Relaxed point defects in CuLi3Ga4Si8O24 (P1)

Each is one defect in a periodic cell, named by the atoms that it adds and removes. Nearby atoms may have rearranged, and its site needn't be the most stable one. Unless it was free, the lattice is the bulk crystal's, which may come from another functional.

O in place of one Li atom (Cu2Ga8Li5O49Si16, charge -3), loosely relaxed in r2SCAN:
80
Lattice="-9.5562 -0.0107 0.0019 1.7934 -8.6206 -4.9258 -1.8127 -8.6338 4.9418" pbc="T T T"
Si -2.818 -9.864 -3.924
O 0.565 -8.388 -3.903
Si 0.991 -9.905 -3.769
Cu -5.606 -8.336 -3.74
Ga -0.997 -7.351 -3.745
O -7.032 -10.065 -3.172
O -2.276 -5.759 -3.179
O -2.267 -8.559 -3.07
O 0.03 -10.672 -2.709
O -4.784 -6.429 -2.592
O -2.968 -10.697 -2.372
O -7.659 -6.422 -2.181
O -5.389 -11.492 -1.748
O -0.625 -7.131 -1.7
O -0.544 -12.956 -1.623
O -0.548 -4.397 -1.56
O -5.284 -8.724 -1.539
Li -6.601 -13.071 -1.287
Si 0.024 -11.503 -1.327
Si 0.01 -2.929 -1.293
Ga -1.97 -14.212 -1.2
Si -3.809 -11.432 -1.237
Ga -6.67 -9.975 -1.235
Li -1.996 -8.853 -1.227
Si -4.743 -7.263 -1.191
Si -8.654 -7.17 -1.155
Ga -1.919 -5.673 -1.218
Li -6.693 -4.374 -1.223
Si -3.832 -3 -1.174
O -3.398 -4.534 -1.034
O -8.084 -8.655 -0.871
O -3.246 -12.855 -0.775
O -7.997 -2.905 -0.751
O -7.996 -11.481 -0.73
O -3.17 -15.598 -0.634
O -3.201 -7.233 -0.631
O -0.95 -10.671 -0.315
O -0.893 -2.113 -0.23
O -5.708 -15.43 -0.061
O -5.72 -6.536 -0.132
O -3.776 -10.569 0.157
O -8.623 -6.279 0.208
O -8.591 -15.182 0.269
O -3.765 -2.58 0.397
O -6.288 -1.465 0.614
O -6.211 -12.997 0.732
O -6.281 -10.231 0.693
O -1.571 -5.695 0.738
O -1.498 -14.295 0.762
O -6.267 -4.282 0.834
O -1.443 -8.533 0.987
Cu -7.804 -8.436 1.035
Si -5.628 -14.421 1.193
Ga -7.548 -11.69 1.214
Si -0.921 -10.03 1.187
Li -2.97 -4.171 1.236
Ga -7.558 -2.962 1.203
Si -9.525 -14.344 1.302
Li -2.835 -12.88 1.268
Si -4.767 -9.995 1.314
Ga -2.905 -7.335 1.336
Si -5.698 -5.713 1.285
Si -9.598 -5.597 1.321
O -8.919 -12.908 1.603
O -4.392 -8.48 1.599
O -9.031 -4.139 1.644
O -8.974 -10.301 1.743
O -4.117 -5.694 1.751
O -1.894 -10.892 2.162
O -6.519 -6.357 2.486
O -4.69 -10.929 2.645
O -9.54 -6.371 2.751
O -7.601 -8.442 2.857
O -7.181 -11.501 3.168
O -2.458 -7.065 3.181
Ga -8.491 -9.905 3.626
Si -10.494 -7.279 3.719
Si -6.48 -7.567 3.755
O -10.064 -8.803 3.915
O -6.103 -9.082 4.465

O in place of one Cu atom (CuGa8Li6O49Si16, charge -3), loosely relaxed in r2SCAN:
80
Lattice="-9.5562 -0.0107 0.0019 1.7934 -8.6206 -4.9258 -1.8127 -8.6338 4.9418" pbc="T T T"
O 0.385 -8.5 -4.003
Si 0.96 -9.974 -3.792
Si -2.971 -10.006 -3.702
Ga -1.12 -7.316 -3.641
O -7.074 -10.133 -3.197
O -2.329 -8.672 -3.12
O -2.499 -5.852 -3.095
O -4.741 -7.545 -2.976
O -0.017 -10.877 -2.836
O -2.902 -11.064 -2.446
O -7.764 -6.379 -2.172
O -4.89 -5.594 -1.927
O -5.411 -11.598 -1.831
O -0.674 -7.167 -1.715
O -0.604 -13.037 -1.606
O -0.581 -4.405 -1.619
Si 0.018 -11.584 -1.363
Si 0.023 -2.947 -1.367
Si -3.868 -11.664 -1.285
Ga -6.663 -9.972 -1.303
Si -4.831 -7.265 -1.332
Li -6.393 -4.51 -1.314
Si -3.824 -2.831 -1.278
Ga -1.972 -14.319 -1.211
Li -6.67 -13.162 -1.161
Li -1.964 -8.594 -1.182
Si -8.691 -7.266 -1.185
Ga -2.074 -5.575 -1.212
O -8.116 -8.747 -1.004
O -3.384 -13.124 -0.863
O -5.096 -8.943 -0.922
O -8.011 -11.572 -0.8
O -7.993 -2.901 -0.795
O -3.278 -15.89 -0.665
O -3.253 -7.134 -0.662
O -3.148 -4.131 -0.63
O -0.916 -10.704 -0.358
O -0.881 -2.039 -0.352
O -5.79 -15.215 -0.131
O -5.851 -6.817 -0.031
O -3.786 -1.793 -0.011
O -3.771 -10.875 0.135
O -8.724 -15.091 0.263
O -8.658 -6.577 0.298
O -6.397 -10.277 0.647
O -6.279 -1.551 0.625
O -1.58 -5.762 0.748
O -6.218 -4.314 0.717
O -1.658 -14.392 0.751
O -6.416 -13.123 0.782
O -1.439 -8.537 0.846
Si -4.814 -9.95 1.01
Si -0.875 -10.01 1.123
Ga -7.586 -3.021 1.137
Li -3.186 -12.86 1.214
Ga -7.606 -11.749 1.203
Cu -7.56 -8.409 1.189
Ga -2.879 -7.33 1.229
Si -5.72 -5.762 1.178
Si -9.666 -14.298 1.311
Si -9.599 -5.701 1.302
Li -2.849 -4.264 1.292
Si -6.024 -14.613 1.464
O -9.163 -12.805 1.534
O -9.022 -4.236 1.493
O -8.91 -10.134 1.706
O -4.21 -8.603 1.659
O -4.167 -5.792 1.755
O -1.841 -10.834 2.13
O -6.668 -6.272 2.395
O -4.743 -10.881 2.455
O -9.573 -6.384 2.777
O -7.208 -11.479 3.149
O -7.145 -8.685 3.225
O -2.496 -7.194 3.196
Ga -8.533 -9.939 3.671
Li -3.826 -8.817 3.67
Si -6.634 -7.235 3.712
Si -10.5 -7.277 3.788
O -9.998 -8.77 3.879

O in place of one Ga atom (Cu2Ga7Li6O49Si16, charge +1), loosely relaxed in r2SCAN:
80
Lattice="-9.5562 -0.0107 0.0019 1.7934 -8.6206 -4.9258 -1.8127 -8.6338 4.9418" pbc="T T T"
O -4.607 -10.024 -4.05
O 0.332 -8.549 -3.961
Si 0.869 -10.04 -3.801
Cu -5.779 -8.461 -3.795
Si -3.015 -10.022 -3.693
Ga -1.092 -7.363 -3.61
O -7.161 -10.1 -3.182
O -2.449 -8.615 -3.157
O -2.357 -5.828 -3.109
O -0.036 -10.975 -2.822
O -4.868 -6.194 -2.512
O -2.831 -11.077 -2.437
O -7.752 -6.341 -2.058
O -5.368 -11.474 -1.787
O -5.42 -8.569 -1.826
O -0.676 -7.216 -1.638
O -0.636 -4.448 -1.616
O -0.501 -13.089 -1.444
Li -6.555 -13.031 -1.381
Si 0.038 -11.599 -1.314
Ga -6.664 -10.008 -1.309
Li -6.675 -4.17 -1.279
Si -3.858 -2.964 -1.282
Si -0.027 -3.002 -1.325
Si -3.813 -11.545 -1.228
Li -2.012 -8.691 -1.196
Si -4.83 -7.178 -1.216
Ga -1.987 -14.233 -1.107
Si -8.705 -7.204 -1.076
Ga -2.005 -5.625 -1.132
O -3.321 -12.958 -0.655
O -7.975 -11.464 -0.735
O -8.039 -8.665 -0.745
O -3.297 -4.336 -0.653
O -8.124 -3.134 -0.673
O -3.259 -15.812 -0.639
O -3.292 -7.184 -0.629
O -0.895 -10.635 -0.377
O -0.951 -2.045 -0.377
O -5.764 -15.513 -0.02
O -3.727 -10.472 0.016
O -5.784 -6.707 0.025
O -3.928 -1.892 -0.047
O -8.641 -6.544 0.414
O -8.634 -15.251 0.479
O -6.147 -13.038 0.551
O -6.232 -10.104 0.616
O -6.139 -4.197 0.716
O -1.594 -14.43 0.822
O -1.575 -5.762 0.822
O -1.487 -8.505 0.966
Ga -7.462 -11.847 1.128
Si -1.031 -10.007 1.097
Cu -7.473 -8.45 1.092
Ga -7.574 -2.99 1.13
Si -5.682 -14.425 1.201
Si -4.694 -10.01 1.25
Li -2.922 -12.955 1.348
Ga -2.896 -7.283 1.34
Si -5.678 -5.616 1.261
Li -2.87 -4.205 1.316
Si -9.63 -14.301 1.404
Si -9.601 -5.67 1.414
O -9.063 -12.816 1.478
O -8.922 -9.988 1.656
O -9 -4.221 1.674
O -4.234 -8.57 1.765
O -4.14 -5.738 1.854
O -1.821 -10.947 2.118
O -4.639 -11.043 2.501
O -6.66 -6.042 2.498
O -7.091 -11.772 2.932
O -7.038 -8.539 2.859
O -9.547 -6.423 2.867
O -9.052 -10.02 3.023
O -2.481 -7.194 3.298
Si -6.572 -7.215 3.642
Li -3.788 -8.714 3.792
Si -10.515 -7.227 3.87
O -9.899 -8.679 4.299

O in place of one Ga atom (Cu2Ga7Li6O49Si16, charge -1, atomic moments summing to 1.9 μB), loosely relaxed in r2SCAN:
80
Lattice="-9.5562 -0.0107 0.0019 1.7934 -8.6206 -4.9258 -1.8127 -8.6338 4.9418" pbc="T T T"
O 0.329 -8.532 -4.055
Si 0.921 -9.992 -3.806
Si -2.938 -10.031 -3.706
Ga -1.055 -7.307 -3.692
Cu -5.769 -8.534 -3.529
O -2.407 -8.591 -3.256
O -7.113 -10.113 -3.151
O -2.344 -5.767 -3.193
O -0.035 -10.851 -2.82
O -4.828 -6.451 -2.675
O -2.91 -10.966 -2.372
O -7.683 -6.51 -2.296
O -5.428 -11.514 -1.802
O -0.645 -7.146 -1.759
O -5.301 -8.723 -1.669
O -0.485 -4.376 -1.66
O -0.615 -12.994 -1.614
Si 0.083 -2.903 -1.373
Li -6.794 -13.046 -1.303
Si -0.01 -11.545 -1.348
Si -4.736 -7.255 -1.259
Li -6.701 -4.304 -1.278
Si -3.801 -3.015 -1.257
Ga -1.994 -14.224 -1.215
Si -3.888 -11.563 -1.224
Ga -6.773 -9.984 -1.176
Li -1.853 -8.728 -1.177
Si -8.639 -7.269 -1.203
Ga -1.867 -5.624 -1.243
O -8.186 -8.774 -1.048
O -3.388 -13.011 -0.766
O -8.024 -11.553 -0.772
O -3.258 -4.448 -0.803
O -7.952 -2.822 -0.763
O -3.205 -15.779 -0.694
O -3.207 -7.234 -0.701
O -0.926 -10.654 -0.351
O -0.885 -2.085 -0.344
O -5.746 -15.363 -0.158
O -5.723 -6.597 -0.179
O -8.582 -14.725 0.143
O -3.777 -10.604 0.084
O -3.791 -2.133 0.117
O -8.59 -6.427 0.181
O -1.577 -14.358 0.736
O -6.253 -12.952 0.701
O -6.263 -10.171 0.653
O -1.539 -5.752 0.699
O -6.303 -1.409 0.695
O -6.218 -4.268 0.771
O -1.367 -8.482 0.862
Si -5.69 -14.375 1.133
Si -0.779 -9.954 1.133
Ga -7.606 -11.641 1.201
Ga -2.819 -7.326 1.245
Si -5.701 -5.721 1.192
Si -9.54 -5.636 1.223
Li -2.843 -4.258 1.235
Ga -7.58 -3.003 1.163
Si -9.597 -14.226 1.302
Li -2.862 -12.853 1.258
Si -4.752 -10.018 1.255
O -9.047 -4.138 1.446
O -8.803 -10.131 1.628
O -9.103 -12.769 1.689
O -4.208 -8.571 1.691
O -4.151 -5.757 1.752
O -1.781 -10.772 2.135
O -6.636 -6.386 2.332
O -4.637 -10.99 2.562
O -9.511 -6.222 2.734
O -7.107 -11.735 3.079
O -2.454 -7.099 3.176
O -6.824 -8.887 3.371
O -9.79 -8.591 3.461
Cu -8.318 -10.042 3.592
Si -6.532 -7.361 3.632
Li -3.705 -8.653 3.726
Si -10.474 -7.059 3.754
O -10.47 -8.528 4.799

O in place of one Ga atom (Cu2Ga7Li6O49Si16, charge -3, atomic moments summing to 1.9 μB), loosely relaxed in r2SCAN:
80
Lattice="-9.5562 -0.0107 0.0019 1.7934 -8.6206 -4.9258 -1.8127 -8.6338 4.9418" pbc="T T T"
O 0.394 -8.558 -4.23
O -4.511 -10.152 -4.024
Si 0.9 -10.016 -3.803
Ga -0.988 -7.302 -3.759
Cu -5.524 -8.466 -3.73
Si -2.938 -10.032 -3.626
O -2.39 -8.552 -3.384
O -7.113 -10.111 -3.227
O -2.28 -5.729 -3.221
O -4.768 -6.407 -2.804
O -0.072 -10.617 -2.661
O -2.867 -10.738 -2.155
O -7.7 -6.487 -2.236
O -5.366 -8.614 -1.754
O -0.652 -7.226 -1.815
O -5.417 -11.449 -1.729
O -0.57 -12.872 -1.648
O -0.499 -4.546 -1.551
Si -4.749 -7.166 -1.358
Ga -1.931 -5.681 -1.256
Li -6.741 -4.307 -1.293
Si 0.005 -3.045 -1.314
Ga -1.892 -14.155 -1.236
Li -6.718 -12.958 -1.225
Si -0.044 -11.419 -1.227
Ga -6.75 -9.924 -1.216
Li -1.818 -8.88 -1.186
Si -8.673 -7.272 -1.199
Si -3.874 -2.958 -1.213
Si -3.88 -11.488 -1.128
O -8.178 -8.76 -1.037
O -3.347 -4.444 -0.985
O -3.321 -12.939 -0.781
O -3.237 -7.168 -0.769
O -3.126 -15.646 -0.712
O -8.012 -11.471 -0.746
O -8.059 -3.009 -0.679
O -5.613 -14.974 -0.326
O -5.709 -6.433 -0.301
O -0.946 -10.671 -0.151
O -0.982 -2.337 -0.205
O -8.732 -15.376 0.23
O -3.872 -10.6 0.22
O -8.641 -6.424 0.17
O -3.834 -2.337 0.304
O -1.527 -14.332 0.741
O -6.343 -10.032 0.69
O -1.543 -8.516 0.663
O -1.571 -5.71 0.701
O -6.18 -12.758 0.832
O -6.237 -4.24 0.864
Si -5.602 -14.214 1.101
Si -9.526 -14.403 1.247
Ga -7.686 -11.513 1.217
Si -5.676 -5.696 1.156
Li -2.84 -4.178 1.22
Ga -7.643 -3.034 1.205
Li -2.695 -12.842 1.287
Si -4.844 -9.91 1.322
Ga -2.818 -7.275 1.252
Si -9.579 -5.745 1.301
O -8.888 -12.97 1.51
Si -1.01 -9.869 1.454
O -4.288 -8.446 1.634
O -8.961 -10.14 1.74
O -4.134 -5.663 1.694
O -8.997 -4.309 1.728
O -1.89 -11.179 2.071
O -6.57 -6.521 2.205
O -9.573 -6.65 2.62
O -4.734 -10.769 2.704
O -1.432 -9.064 3.022
O -2.482 -6.959 3.148
O -7.212 -11.543 3.154
Cu -8.281 -9.882 3.606
O -6.615 -8.833 3.621
Li -3.547 -8.591 3.593
Si -10.472 -7.593 3.64
Si -6.444 -7.275 3.638
O -9.138 -8.398 4.323

O in place of one Ga atom (Cu2Ga7Li6O49Si16, charge -5), loosely relaxed in r2SCAN:
80
Lattice="-9.5562 -0.0107 0.0019 1.7934 -8.6206 -4.9258 -1.8127 -8.6338 4.9418" pbc="T T T"
O 0.666 -8.437 -4.051
O -2.737 -8.447 -3.904
Si 0.977 -9.937 -3.781
Cu -5.838 -8.476 -3.757
Si -2.955 -10.102 -3.598
O -7.073 -10.268 -3.202
O -2.437 -5.446 -3.02
O -2.839 -11.717 -2.939
O -0.045 -10.725 -2.767
O -4.921 -6.131 -2.466
O -7.832 -6.335 -2.191
O -5.272 -11.442 -1.862
O -3.078 -9.774 -1.935
O -5.474 -8.574 -1.807
O -0.544 -13.023 -1.696
O -0.774 -7.169 -1.607
O -0.468 -4.408 -1.519
Si 0.025 -11.571 -1.378
Si -3.615 -11.355 -1.434
Li -6.718 -4.305 -1.397
Ga -6.707 -9.984 -1.305
Si -8.775 -7.296 -1.251
Si 0.024 -2.921 -1.318
Ga -2.086 -14.218 -1.164
Li -5.518 -13.41 -1.207
Si -4.849 -7.213 -1.242
Ga -1.909 -5.627 -1.228
Si -3.825 -2.9 -1.186
O -8.178 -8.767 -1.102
Li -1.964 -8.534 -1.149
O -3.177 -15.77 -0.805
O -3.377 -12.892 -0.816
O -8.016 -11.459 -0.764
O -7.985 -2.802 -0.816
O -3.314 -7.169 -0.682
O -3.321 -4.333 -0.69
Si -4.621 -16.284 -0.38
O -0.919 -10.817 -0.276
O -0.922 -2.099 -0.302
O -5.681 -15.069 -0.02
O -5.801 -6.77 -0.026
O -3.714 -1.864 0.04
O -3.784 -10.762 0.162
O -8.648 -14.969 0.258
O -8.642 -6.643 0.282
O -6.297 -4.361 0.432
O -6.283 -10.048 0.629
O -6.29 -1.627 0.636
O -1.529 -14.041 0.656
O -1.576 -5.799 0.74
O -6.252 -12.781 0.762
O -1.476 -8.555 0.867
Li -2.972 -12.879 1.134
Si -0.894 -10.012 1.135
Ga -7.608 -11.551 1.154
Si -4.731 -10.049 1.224
Si -5.768 -5.675 1.207
Ga -7.531 -3.099 1.166
Si -9.646 -14.206 1.304
Si -5.726 -14.166 1.339
Ga -2.901 -7.3 1.278
Si -9.572 -5.718 1.268
Li -3.137 -4.192 1.335
O -9.041 -4.232 1.377
Cu -7.473 -7.903 1.593
O -8.963 -12.79 1.656
O -8.918 -10.057 1.74
O -4.214 -8.606 1.661
O -4.189 -5.803 1.748
O -1.846 -10.82 2.172
O -6.786 -6.023 2.354
O -4.701 -10.985 2.555
O -9.544 -6.431 2.725
O -7.172 -11.452 3.124
O -2.447 -7.18 3.197
O -7.114 -8.652 3.439
Ga -8.482 -9.951 3.691
Si -10.485 -7.183 3.796
O -9.872 -8.641 4.112
Li -3.669 -8.477 4.063

O in place of one Ga atom (Cu2Ga7Li6O49Si16, charge -2, atomic moments summing to 0.9 μB), loosely relaxed in r2SCAN:
80
Lattice="-9.5562 -0.0107 0.0019 1.7934 -8.6206 -4.9258 -1.8127 -8.6338 4.9418" pbc="T T T"
O 0.418 -8.541 -4.215
Si 0.926 -10.001 -3.796
Ga -0.993 -7.309 -3.758
Si -2.91 -10.051 -3.64
Cu -5.52 -8.428 -3.626
O -2.386 -8.568 -3.378
O -7.077 -10.102 -3.228
O -2.283 -5.744 -3.219
O -4.782 -6.47 -2.803
O -0.042 -10.645 -2.671
O -7.691 -6.471 -2.26
O -2.875 -10.79 -2.19
O -0.641 -7.207 -1.816
O -5.419 -11.462 -1.748
O -5.329 -8.647 -1.702
O -0.589 -12.867 -1.607
O -0.458 -4.511 -1.543
Si -4.735 -7.181 -1.324
Ga -1.896 -5.67 -1.253
Li -6.749 -4.356 -1.298
Si 0.025 -2.998 -1.336
Ga -1.918 -14.17 -1.241
Li -6.734 -12.98 -1.22
Si -0.021 -11.421 -1.22
Ga -6.752 -9.939 -1.203
Li -1.798 -8.822 -1.189
Si -8.656 -7.264 -1.213
Si -3.862 -2.974 -1.223
Si -3.885 -11.518 -1.143
O -8.162 -8.754 -1.059
O -3.326 -4.454 -0.981
O -3.354 -12.978 -0.784
O -3.219 -7.162 -0.764
O -3.184 -15.752 -0.728
O -7.994 -11.479 -0.729
O -8.007 -2.892 -0.719
O -5.661 -15.033 -0.303
O -5.713 -6.441 -0.292
O -0.944 -2.295 -0.219
O -0.867 -10.623 -0.127
O -8.718 -15.247 0.17
O -3.855 -10.624 0.203
O -8.625 -6.427 0.165
O -3.796 -2.305 0.268
O -1.556 -14.345 0.725
O -6.335 -10.062 0.687
O -1.536 -8.491 0.658
O -1.557 -5.71 0.708
O -6.192 -12.798 0.84
O -6.249 -4.237 0.828
O -6.269 -1.529 0.798
Si -5.611 -14.252 1.113
Si -9.549 -14.36 1.233
Ga -7.657 -11.534 1.235
Ga -2.826 -7.261 1.239
Si -5.682 -5.688 1.156
Li -2.807 -4.183 1.245
Ga -7.645 -3.041 1.218
Li -2.703 -12.823 1.275
Si -4.83 -9.927 1.301
Si -9.564 -5.754 1.298
O -8.941 -12.918 1.535
Si -0.985 -9.825 1.452
O -4.281 -8.461 1.624
O -4.14 -5.658 1.699
O -8.998 -4.302 1.703
O -8.912 -10.087 1.828
O -1.871 -11.136 2.053
O -6.597 -6.492 2.209
O -9.554 -6.656 2.629
O -4.733 -10.772 2.693
O -1.381 -9.034 2.999
O -2.5 -6.969 3.148
O -7.213 -11.579 3.164
O -6.83 -8.853 3.515
Li -3.564 -8.612 3.596
Si -10.497 -7.55 3.649
Si -6.513 -7.29 3.617
Cu -8.404 -9.956 3.705
O -9.267 -8.434 4.444

O in place of one Ga atom (Cu2Ga7Li6O49Si16, charge -4, atomic moments summing to 1 μB), loosely relaxed in r2SCAN:
80
Lattice="-9.5562 -0.0107 0.0019 1.7934 -8.6206 -4.9258 -1.8127 -8.6338 4.9418" pbc="T T T"
O 0.462 -8.527 -4.245
Si 0.918 -9.997 -3.786
Ga -0.972 -7.302 -3.785
Si -2.956 -10.036 -3.651
Cu -5.578 -8.413 -3.558
O -2.363 -8.566 -3.411
O -7.13 -10.181 -3.164
O -2.297 -5.744 -3.236
O -4.767 -6.399 -2.754
O -0.08 -10.515 -2.621
O -7.661 -6.601 -2.396
O -2.89 -10.679 -2.135
O -0.624 -7.224 -1.854
O -0.605 -12.818 -1.732
O -5.421 -11.465 -1.706
O -5.309 -8.675 -1.594
O -0.562 -4.527 -1.596
Ga -1.874 -14.141 -1.26
Si -8.631 -7.262 -1.272
Si -4.745 -7.191 -1.331
Ga -1.946 -5.696 -1.272
Li -6.74 -4.26 -1.264
Si -0.017 -3.053 -1.304
Li -6.772 -12.984 -1.172
Si -0.053 -11.398 -1.234
Ga -6.748 -9.94 -1.184
Li -1.799 -8.919 -1.237
Si -3.882 -2.967 -1.186
Si -3.88 -11.488 -1.13
O -8.148 -8.736 -0.991
O -3.347 -4.453 -0.952
O -3.313 -12.944 -0.826
O -3.222 -7.159 -0.767
O -3.11 -15.647 -0.727
O -8.035 -11.476 -0.715
O -8.106 -3.078 -0.637
O -5.615 -14.992 -0.333
O -5.719 -6.434 -0.304
O -0.985 -2.326 -0.184
O -0.948 -10.706 -0.12
O -8.662 -14.948 -0.03
O -8.592 -6.324 0.045
O -3.875 -10.669 0.261
O -3.793 -2.356 0.334
O -1.547 -8.537 0.604
O -1.52 -14.3 0.716
O -6.344 -10.066 0.725
O -1.536 -5.725 0.678
O -6.226 -12.795 0.837
O -6.278 -1.632 0.834
O -6.245 -4.27 0.894
Si -5.633 -14.247 1.102
Si -9.496 -14.331 1.183
Ga -2.798 -7.297 1.234
Si -5.677 -5.72 1.158
Li -2.861 -4.208 1.158
Ga -7.634 -3.039 1.229
Li -2.705 -12.821 1.287
Ga -7.704 -11.5 1.276
Si -4.842 -9.941 1.342
Si -9.534 -5.776 1.254
Si -1.009 -9.849 1.467
O -4.27 -8.478 1.634
O -8.941 -12.909 1.65
O -4.128 -5.691 1.672
O -8.959 -10.099 1.769
O -8.976 -4.363 1.777
O -1.882 -11.162 2.092
O -6.56 -6.564 2.198
O -9.507 -6.807 2.473
O -4.729 -10.795 2.726
O -1.454 -9.017 2.966
O -2.47 -6.933 3.113
O -7.208 -11.557 3.186
O -6.631 -8.844 3.64
Li -3.482 -8.593 3.571
Si -10.45 -7.54 3.623
Si -6.438 -7.298 3.643
Cu -8.406 -9.839 3.678
O -9.331 -8.391 4.482

O in place of one Si atom (Cu2Ga8Li6O49Si15, charge -2), loosely relaxed in r2SCAN:
80
Lattice="-9.5562 -0.0107 0.0019 1.7934 -8.6206 -4.9258 -1.8127 -8.6338 4.9418" pbc="T T T"
O 0.365 -8.608 -3.997
Si 0.959 -10.082 -3.878
Si -2.949 -10.003 -3.755
Cu -5.71 -8.4 -3.758
Ga -1.009 -7.364 -3.662
O -2.464 -8.55 -3.28
O -7.081 -10.117 -3.232
O -2.278 -5.687 -3.112
O 0.101 -11.16 -3.02
O -4.777 -6.221 -2.556
O -2.926 -10.923 -2.405
O -7.69 -6.41 -2.156
O -5.401 -11.457 -1.788
O -5.346 -8.616 -1.79
O -0.644 -7.164 -1.733
O -0.593 -12.975 -1.43
Si -0.016 -11.483 -1.405
Li -6.767 -12.997 -1.294
Ga -6.701 -9.964 -1.272
Si -4.75 -7.209 -1.268
Li -6.62 -4.309 -1.296
Si 0.084 -3.152 -1.323
Si -3.862 -11.51 -1.219
Li -2.251 -9.06 -1.246
Si -8.651 -7.239 -1.161
Ga -1.877 -5.67 -1.164
Si -3.771 -2.932 -1.241
Ga -1.959 -14.224 -1.128
O -8.162 -8.762 -1.026
O -3.38 -12.966 -0.775
O -8.037 -11.462 -0.767
O -0.952 -10.336 -0.802
O -3.185 -4.363 -0.812
O -7.936 -2.865 -0.765
O -3.215 -7.257 -0.678
O -0.311 -4.64 -0.738
O -3.205 -15.726 -0.616
O -0.802 -2.03 -0.471
O -5.709 -15.141 -0.098
O -5.708 -6.602 -0.126
O -3.742 -10.469 0.034
O -3.709 -2.075 0.144
O -8.612 -15.024 0.298
O -8.636 -6.643 0.342
Cu -9.567 -9.249 0.387
O -6.234 -10.075 0.576
O -6.289 -1.513 0.647
O -1.554 -14.393 0.819
O -6.164 -12.781 0.791
O -1.642 -5.861 0.833
O -6.216 -4.286 0.809
Li -2.893 -12.928 1.092
Si -5.633 -14.215 1.232
Ga -7.597 -11.538 1.243
Si -4.75 -9.933 1.214
Si -5.711 -5.729 1.243
Si -9.584 -5.618 1.197
Li -2.828 -4.185 1.226
Ga -7.573 -3.012 1.165
O -1.489 -8.558 1.325
Ga -2.943 -7.221 1.336
Si -9.565 -14.243 1.354
O -8.916 -12.846 1.665
O -4.313 -8.458 1.658
O -8.917 -4.24 1.672
O -8.63 -10.104 1.804
O -4.16 -5.701 1.817
O -2.015 -11.784 2.087
O -1.803 -9.393 2.385
O -6.62 -6.416 2.378
O -4.686 -10.83 2.567
O -9.564 -6.353 2.716
O -7.114 -11.613 3.212
O -2.483 -7.095 3.299
Li -3.395 -8.945 3.537
Ga -8.503 -9.905 3.592
O -6.946 -8.793 3.615
Si -6.539 -7.28 3.747
Si -10.458 -7.154 3.777
O -9.788 -8.566 4.196

O in place of one Si atom (Cu2Ga8Li6O49Si15, charge -4), loosely relaxed in r2SCAN:
80
Lattice="-9.5562 -0.0107 0.0019 1.7934 -8.6206 -4.9258 -1.8127 -8.6338 4.9418" pbc="T T T"
O 0.458 -8.588 -3.934
Si 0.974 -10.087 -3.688
Ga -1.022 -7.338 -3.68
Si -2.975 -10.062 -3.618
Cu -7.723 -6.987 -3.621
O -7.037 -10.214 -3.19
O -2.39 -8.632 -3.196
O -2.368 -5.809 -3.094
O 0.028 -10.961 -2.737
O -4.795 -6.54 -2.571
O -2.944 -11.016 -2.306
O -5.43 -11.607 -1.761
O -7.547 -6.192 -1.847
O -0.605 -13.015 -1.651
O -0.582 -7.158 -1.706
O -0.565 -4.35 -1.629
Li -6.947 -4.484 -1.47
O -5.117 -8.92 -1.428
Ga -6.657 -10.012 -1.294
Si 0.011 -2.895 -1.32
Si -3.902 -11.719 -1.199
Li -1.756 -8.638 -1.154
Si -4.703 -7.405 -1.215
Si -8.539 -7.226 -1.205
Ga -1.912 -5.653 -1.217
Si -3.888 -3.008 -1.159
Ga -1.847 -14.328 -1.113
Si -0.062 -11.573 -1.149
O -8.054 -8.762 -1.053
O -3.389 -13.187 -0.897
Li -7.333 -13.501 -0.785
O -3.338 -4.45 -0.754
O -7.993 -2.894 -0.769
O -8.005 -11.519 -0.713
O -3.148 -7.256 -0.665
O -0.975 -10.292 -0.577
O -0.928 -2.106 -0.263
O -5.635 -15.272 -0.128
O -5.62 -6.729 -0.069
O -8.296 -14.865 0.084
O -3.789 -10.91 0.218
O -3.788 -2.104 0.187
O -8.628 -6.718 0.363
O -1.738 -14.579 0.705
O -0.53 -11.994 0.7
O -6.268 -10.179 0.699
O -1.534 -5.769 0.718
O -6.276 -1.567 0.686
O -6.175 -4.343 0.821
O -6.249 -12.97 0.905
O -1.353 -8.526 0.978
Si -0.863 -10.09 1.099
Ga -7.55 -11.599 1.232
Si -5.609 -5.778 1.231
Ga -7.56 -3.068 1.217
Si -5.713 -14.433 1.256
Li -2.464 -12.995 1.285
Si -4.728 -10.114 1.279
Cu -7.755 -8.376 1.253
Ga -2.785 -7.386 1.296
Si -9.542 -5.743 1.262
O -9.018 -4.256 1.363
Li -2.766 -4.274 1.356
O -9.086 -12.669 1.523
O -8.876 -10.068 1.743
O -4.163 -8.675 1.658
O -4.071 -5.848 1.808
O -1.899 -10.641 2.27
O -6.574 -6.468 2.34
O -4.738 -10.963 2.667
O -9.467 -6.449 2.693
O -7.229 -11.587 3.2
O -2.385 -7.209 3.229
O -7.112 -8.822 3.315
Ga -8.567 -9.968 3.732
Si -6.522 -7.382 3.683
Li -3.561 -8.789 3.753
Si -10.37 -7.241 3.822
O -9.954 -8.77 3.976
O -5.002 -7.494 4.209
